Relaxed structures: P42/nmc ZrO2(101) on Fm-3m SrF2(111)

2 cells of ZrO2(101) on 3 of SrF2(111), with [1-1-1] along [1-21]; the film is strained by −1.7% and −3.1% in the plane and +4.3% along its normal. The learned potential PET-MAD placed the film on the substrate, for up to three pairs of terminations. DFT then relaxed up to 6 Å on each side of the interface, with the rest of the substrate held and the rest of the film rigid, and the same atoms of each slab alone.

The interface (36 F, 56 O, 18 Sr and 28 Zr atoms), relaxed in r2SCAN+rVV10:
138
Lattice="0 7.0715 0 -6.1241 -3.5358 0 0 0 53.76" pbc="T T F"
F -6.12 -3.534 6.713
F -4.078 0.002 6.713
F -2.037 3.538 6.713
Sr -6.122 1.178 7.528
Sr -2.039 1.178 7.528
Sr -4.081 4.714 7.528
F -6.12 -1.179 8.367
F -4.079 2.357 8.367
F -2.038 5.893 8.367
F -4.081 -2.356 10.005
F -6.123 1.18 10.005
F -2.04 1.18 10.005
Sr -2.043 -1.178 10.844
Sr -4.085 2.357 10.844
Sr -0.002 2.357 10.844
F -4.083 0 11.681
F 0 0 11.681
F -2.041 3.536 11.681
F -2.041 -1.179 13.348
F -4.083 2.357 13.348
F 0 2.357 13.348
Sr -4.083 0 14.181
Sr 0 0 14.181
Sr -2.041 3.536 14.181
F -4.083 -2.357 15.014
F -2.041 1.179 15.014
F 0 4.714 15.014
F -4.083 0 16.681
F 0 0 16.681
F -2.041 3.536 16.681
Sr -4.083 -2.357 17.515
Sr -2.041 1.179 17.515
Sr 0 4.714 17.515
F -2.041 -1.179 18.348
F -4.083 2.357 18.348
F 0 2.357 18.348
F -4.083 -2.357 20.015
F -2.041 1.179 20.015
F 0 4.714 20.015
Sr -2.057 5.877 20.828
Sr -4.053 2.362 20.868
Sr -0.014 2.372 20.85
F -4.119 0.026 21.701
F -6.107 3.506 21.674
F -2.03 3.547 21.695
F -2.145 -1.209 23.257
F -0.138 2.295 23.325
F -3.898 2.423 23.443
Sr -0.031 7.03 24.094
Sr -4.105 0.021 24.218
Sr -1.944 3.622 24.328
F -6.045 1.249 24.673
F -4.538 -2.15 25.234
F -1.985 -0.18 25.58
O -1.038 2.233 26.404
O -4.302 0.03 26.764
O -4.032 3.021 26.863
O -1.105 4.926 27.156
Zr -5.302 -1.888 27.276
Zr -2.258 -0.382 27.655
Zr -5.236 1.598 27.732
Zr -2.168 3.271 27.813
O -0.226 0.068 28.02
O -3.405 -1.936 28.269
O -6.093 -0.516 28.642
O -2.937 1.357 28.593
O -5.264 1.713 29.781
O -2.19 3.427 29.9
O -1.974 -0.558 30.053
O -5.084 -2.28 30.339
Zr -3.096 1.42 30.669
Zr -0.04 3.13 30.683
Zr -3.144 4.985 30.891
Zr -0.081 6.739 30.923
O -4.209 -0.146 31.358
O -1.199 1.557 31.407
O -4 2.95 31.738
O -0.911 4.758 31.733
O -3.173 5.075 32.97
O -0.111 6.843 32.97
O -6.021 -0.61 33.298
O -2.959 1.158 33.298
Zr -4.061 3.074 33.812
Zr -0.999 4.841 33.812
Zr -4.092 -0.414 33.985
Zr -1.03 1.354 33.985
O -5.198 1.508 34.508
O -2.136 3.276 34.508
O -4.979 -2.412 34.828
O -1.917 -0.644 34.828
O -4.163 -0.282 36.056
O -1.101 1.486 36.056
O -3.949 2.873 36.384
O -0.887 4.641 36.384
Zr -5.051 -2.283 36.898
Zr -1.989 -0.515 36.898
Zr -5.083 1.302 37.071
Zr -2.021 3.07 37.071
O -3.127 4.991 37.593
O -0.064 6.759 37.593
O -5.97 -0.697 37.913
O -2.908 1.071 37.913
O -5.153 1.433 39.141
O -2.091 3.201 39.141
O -4.939 -2.483 39.469
O -1.877 -0.715 39.469
Zr -6.041 -0.568 39.983
Zr -2.979 1.2 39.983
Zr -6.073 3.017 40.156
Zr -3.011 4.785 40.156
O -4.117 -0.365 40.679
O -1.055 1.403 40.679
O -3.898 2.786 40.999
O -0.836 4.554 40.999
O -6.122 3.103 42.223
O -3.06 4.871 42.223
O -5.926 -0.767 42.518
O -2.864 1.001 42.518
Zr -3.965 2.912 43.097
Zr -0.903 4.679 43.097
Zr -3.98 -0.604 43.176
Zr -0.917 1.164 43.176
O -5.076 1.303 43.788
O -2.014 3.071 43.788
O -4.897 -2.56 44.036
O -1.835 -0.792 44.036
O -4.035 -0.523 45.239
O -0.973 1.245 45.239
O -3.85 2.72 45.461
O -0.787 4.488 45.461
Zr -4.983 -2.409 46.145
Zr -1.921 -0.641 46.145
Zr -4.945 1.11 46.116
Zr -1.883 2.878 46.116
O -6.039 2.967 46.86
O -2.978 4.735 46.86
O -5.931 -0.798 47.041
O -2.869 0.969 47.041

The strained slab of P42/nmc ZrO2(101) alone (56 O and 28 Zr atoms), relaxed in r2SCAN+rVV10:
84
Lattice="0 7.0715 0 -6.1241 -3.5358 0 0 0 33.6" pbc="T T F"
O -4.223 -0.204 6.748
O -1.159 1.564 6.747
O -4.09 3.122 6.918
O -1.026 4.891 6.919
Zr -5.146 1.419 7.637
Zr -2.085 3.187 7.638
Zr -5.151 -2.086 7.66
Zr -2.087 -0.319 7.662
O -3.201 5.126 8.316
O -0.14 6.894 8.319
O -6.111 -0.463 8.53
O -3.046 1.306 8.529
O -5.235 1.564 9.747
O -2.174 3.332 9.748
O -5.052 -2.276 9.987
O -1.991 -0.509 9.986
Zr -3.087 1.386 10.598
Zr -0.025 3.154 10.599
Zr -3.099 4.947 10.688
Zr -0.037 6.715 10.687
O -4.201 -0.22 11.27
O -1.139 1.547 11.269
O -4.014 2.989 11.554
O -0.951 4.757 11.554
O -3.171 5.073 12.787
O -0.109 6.84 12.787
O -6.019 -0.612 13.115
O -2.957 1.156 13.115
Zr -4.059 3.072 13.628
Zr -0.997 4.84 13.628
Zr -4.091 -0.416 13.802
Zr -1.029 1.352 13.802
O -5.197 1.506 14.324
O -2.135 3.274 14.324
O -4.978 -2.414 14.644
O -1.916 -0.646 14.644
O -4.161 -0.284 15.872
O -1.099 1.484 15.872
O -3.947 2.871 16.2
O -0.885 4.639 16.2
Zr -5.049 -2.285 16.714
Zr -1.987 -0.517 16.714
Zr -5.081 1.3 16.887
Zr -2.019 3.068 16.887
O -3.125 4.989 17.41
O -0.063 6.757 17.41
O -5.968 -0.699 17.73
O -2.906 1.069 17.73
O -5.152 1.431 18.958
O -2.089 3.199 18.958
O -4.937 -2.485 19.286
O -1.875 -0.717 19.286
Zr -6.04 -0.57 19.799
Zr -2.978 1.198 19.799
Zr -6.071 3.015 19.973
Zr -3.009 4.783 19.973
O -4.115 -0.367 20.495
O -1.053 1.401 20.495
O -3.896 2.784 20.815
O -0.834 4.552 20.815
O -6.121 3.101 22.04
O -3.059 4.869 22.04
O -5.924 -0.769 22.334
O -2.862 0.999 22.334
Zr -3.963 2.91 22.913
Zr -0.901 4.677 22.913
Zr -3.978 -0.606 22.992
Zr -0.916 1.162 22.992
O -5.075 1.301 23.605
O -2.013 3.069 23.605
O -4.896 -2.562 23.853
O -1.834 -0.794 23.853
O -4.033 -0.525 25.056
O -0.971 1.243 25.056
O -3.848 2.718 25.278
O -0.786 4.486 25.278
Zr -4.943 1.108 25.933
Zr -1.881 2.876 25.933
Zr -4.981 -2.411 25.962
Zr -1.919 -0.643 25.962
O -6.038 2.965 26.677
O -2.976 4.733 26.677
O -5.929 -0.801 26.857
O -2.867 0.967 26.857
